Relaxed surfaces of Sc3NO2 (Immm)

Miller indices refer to the conventional cell with roughly a = 3.2 Å, b = 4.5 Å, c = 9.5 Å. A slab's termination, or an adsorbate's site, needn't be the most stable one. Unless it was free, the lattice is the bulk crystal's, which may come from another functional.

A (010) slab (5 N, 10 O and 15 Sc atoms), relaxed in r2SCAN:
30
Lattice="3.1508 0 0 0 9.4934 0 0 0 23.806" pbc="T T F"
O 1.575 1.563 7.449
N 1.575 4.747 7.434
O 1.575 7.93 7.449
Sc 0 0 7.534
Sc 0 3.236 7.5
Sc 0 6.257 7.5
N 0 0 9.664
Sc 1.575 1.518 9.676
O 0 3.159 9.665
Sc 1.575 4.747 9.689
O 0 6.334 9.665
Sc 1.575 7.975 9.676
Sc 0 0 11.903
O 1.575 1.598 11.903
Sc 0 3.231 11.903
N 1.575 4.747 11.903
Sc 0 6.262 11.903
O 1.575 7.895 11.903
N 0 0 14.142
Sc 1.575 1.518 14.13
O 0 3.159 14.141
Sc 1.575 4.747 14.117
O 0 6.334 14.141
Sc 1.575 7.975 14.13
Sc 0 0 16.272
Sc 0 3.236 16.306
Sc 0 6.257 16.306
O 1.575 1.563 16.357
N 1.575 4.747 16.372
O 1.575 7.93 16.357

A (103) slab (5 N, 10 O and 15 Sc atoms), relaxed in r2SCAN:
30
Lattice="4.453 0 0 -2.2265 6.6984 0 0 0 23.9298" pbc="T T F"
O 2.227 0.009 7.495
N 0 2.273 7.467
O 2.227 4.478 7.507
Sc 0 0.084 7.578
Sc 2.227 2.253 7.561
Sc 0 4.414 7.559
N 0 0.027 9.718
Sc 2.227 0.034 9.72
Sc 0 2.212 9.701
O 2.227 2.272 9.739
O 0 4.484 9.72
Sc 2.227 4.544 9.769
Sc 2.227 6.69 11.91
O 2.227 0.046 11.974
O 0 2.263 11.956
Sc 2.227 2.319 12.02
Sc 0 4.504 11.965
N 2.227 4.504 11.965
O 0 0.038 14.191
Sc 2.227 0.098 14.229
Sc 0 2.276 14.209
N 2.227 2.283 14.212
O 0 4.524 14.21
Sc 2.227 4.464 14.16
Sc 0 0.057 16.368
Sc 2.227 2.226 16.352
O 0 2.301 16.434
O 2.227 4.531 16.423
Sc 0 4.594 16.371
N 2.227 0.037 16.463

A (105) slab (7 N, 14 O and 21 Sc atoms), relaxed in r2SCAN:
42
Lattice="4.453 0 0 -2.2265 9.1967 0 0 0 25.7586" pbc="T T F"
Sc 2.227 5.616 7.515
O 0 5.665 7.506
N 2.227 7.656 8.02
Sc 0 7.661 8.096
Sc 0 0.524 8.59
O 2.227 0.572 8.591
Sc 2.227 2.693 9.126
O 0 2.662 9.161
Sc 0 4.826 9.483
N 2.227 4.899 9.546
Sc 2.227 7.018 10.146
O 0 7.059 10.164
O 0 0.043 10.71
Sc 2.226 0.08 10.788
Sc 0 2.213 11.283
N 2.226 2.214 11.252
Sc 2.227 4.346 11.688
O 0 4.368 11.769
O 2.227 6.514 12.325
Sc 0 6.557 12.384
N 0 8.699 12.879
Sc 2.227 8.699 12.879
Sc 2.227 1.644 13.375
O 0 1.687 13.434
O 2.226 3.833 13.99
Sc 0 3.856 14.071
N 0 5.987 14.506
Sc 2.226 5.989 14.476
Sc 0 8.121 14.97
O 2.227 8.158 15.048
O 2.226 1.142 15.594
Sc -0.001 1.183 15.613
N 0 3.302 16.213
Sc 2.226 3.376 16.276
Sc 0 5.508 16.633
O 2.226 5.54 16.598
O -0.001 7.63 17.167
Sc 2.226 7.677 17.169
N 0 0.546 17.738
Sc 2.226 0.541 17.663
Sc 0 2.586 18.243
O 2.226 2.537 18.253

A (001) slab (3 N, 6 O and 9 Sc atoms), relaxed in r2SCAN:
18
Lattice="3.1508 0 0 0 4.453 0 0 0 27.5777" pbc="T T F"
Sc 1.575 2.227 7.51
O 1.575 0 7.615
Sc 0 0 8.97
N 0 2.227 9.026
O 1.575 0 10.632
Sc 1.575 2.227 10.557
O 0 2.227 12.207
Sc 0 0 12.271
N 1.575 0 13.789
Sc 1.575 2.227 13.789
Sc 0 0 15.306
O 0 2.227 15.371
O 1.575 0 16.946
Sc 1.575 2.227 17.021
Sc 0 0 18.607
N 0 2.227 18.552
O 1.575 0 19.963
Sc 1.575 2.227 20.067
